Relaxed surfaces of ZrTi4N5 (I4/m)

Miller indices refer to the conventional cell with roughly a = 6.8 Å, c = 4.3 Å. A slab's termination, or an adsorbate's site, needn't be the most stable one. Unless it was free, the lattice is the bulk crystal's, which may come from another functional.

A (001) slab (25 N, 20 Ti and 5 Zr atoms), relaxed in r2SCAN:
50
Lattice="6.8193 0 0 0 6.8193 0 0 0 23.6548" pbc="T T F"
N 3.41 3.41 7.421
Zr 0 0 7.508
N 4.715 0.694 7.475
N 0.694 2.104 7.475
N 6.125 4.715 7.475
N 2.104 6.125 7.475
Ti 2.775 1.37 7.659
Ti 5.449 2.775 7.659
Ti 1.37 4.044 7.659
Ti 4.044 5.449 7.659
N 0 0 9.611
Ti 4.758 0.675 9.663
N 2.708 1.31 9.684
Ti 0.675 2.061 9.663
N 5.51 2.708 9.684
Zr 3.41 3.41 9.681
N 1.31 4.111 9.684
Ti 6.145 4.758 9.663
N 4.111 5.51 9.684
Ti 2.061 6.145 9.663
Zr 0 0 11.827
N 4.724 0.701 11.827
Ti 2.744 1.333 11.827
N 0.701 2.095 11.827
Ti 5.486 2.744 11.827
N 3.41 3.41 11.827
Ti 1.333 4.075 11.827
N 6.119 4.724 11.827
Ti 4.075 5.486 11.827
N 2.095 6.119 11.827
N 0 0 14.044
Ti 4.758 0.675 13.992
N 2.708 1.31 13.971
Ti 0.675 2.061 13.992
N 5.51 2.708 13.971
Zr 3.41 3.41 13.974
N 1.31 4.111 13.971
Ti 6.145 4.758 13.992
N 4.111 5.51 13.971
Ti 2.061 6.145 13.992
Ti 2.775 1.37 15.996
Ti 5.449 2.775 15.996
Ti 1.37 4.044 15.996
Ti 4.044 5.449 15.996
Zr 0 0 16.147
N 4.715 0.694 16.18
N 0.694 2.104 16.18
N 3.41 3.41 16.234
N 6.125 4.715 16.18
N 2.104 6.125 16.18

A (310) slab (25 N, 20 Ti and 5 Zr atoms), relaxed in r2SCAN:
50
Lattice="4.3274 0 0 2.1637 10.7822 0 0 0 23.7346" pbc="T T F"
N 2.164 2.079 7.517
N 4.327 4.314 7.465
N 2.164 6.554 7.515
N 2.164 10.772 7.485
Zr 2.164 4.315 7.557
N 4.327 8.627 7.559
Ti 4.327 2.084 7.691
Ti 4.327 6.567 7.695
Ti 2.164 8.629 7.719
Ti 4.327 10.751 7.701
Ti 2.164 2.177 9.71
N 4.327 2.209 9.703
N 2.164 4.316 9.687
Ti 4.327 4.299 9.688
Ti 2.164 6.478 9.691
N 4.327 6.474 9.662
N 2.164 8.565 9.743
Ti 4.327 8.62 9.724
Zr 2.164 10.774 9.749
N 4.327 10.781 9.744
N 2.164 2.161 11.787
Ti 4.327 2.19 11.826
Ti 2.164 4.302 11.81
N 4.327 4.261 11.838
N 2.164 6.469 11.867
Zr 4.327 6.469 11.867
Ti 2.164 8.636 11.925
N 4.327 8.678 11.897
Ti 4.327 10.749 11.909
N 2.164 10.778 11.947
Zr 2.164 2.165 13.986
N 4.327 2.158 13.991
Ti 4.327 4.319 14.01
N 2.164 4.374 13.991
Ti 2.164 6.461 14.044
N 2.164 8.623 14.048
Ti 4.327 8.64 14.047
N 4.327 10.73 14.031
Ti 2.164 10.762 14.025
N 4.327 6.465 14.073
Ti 2.164 0.073 16.044
Ti 4.327 2.188 16.034
Ti 2.164 4.31 16.015
Ti 4.327 6.372 16.04
N 4.327 0.078 16.218
N 2.164 2.167 16.25
N 4.327 4.312 16.175
N 2.164 6.384 16.219
Zr 2.164 8.623 16.178
N 4.327 8.625 16.27
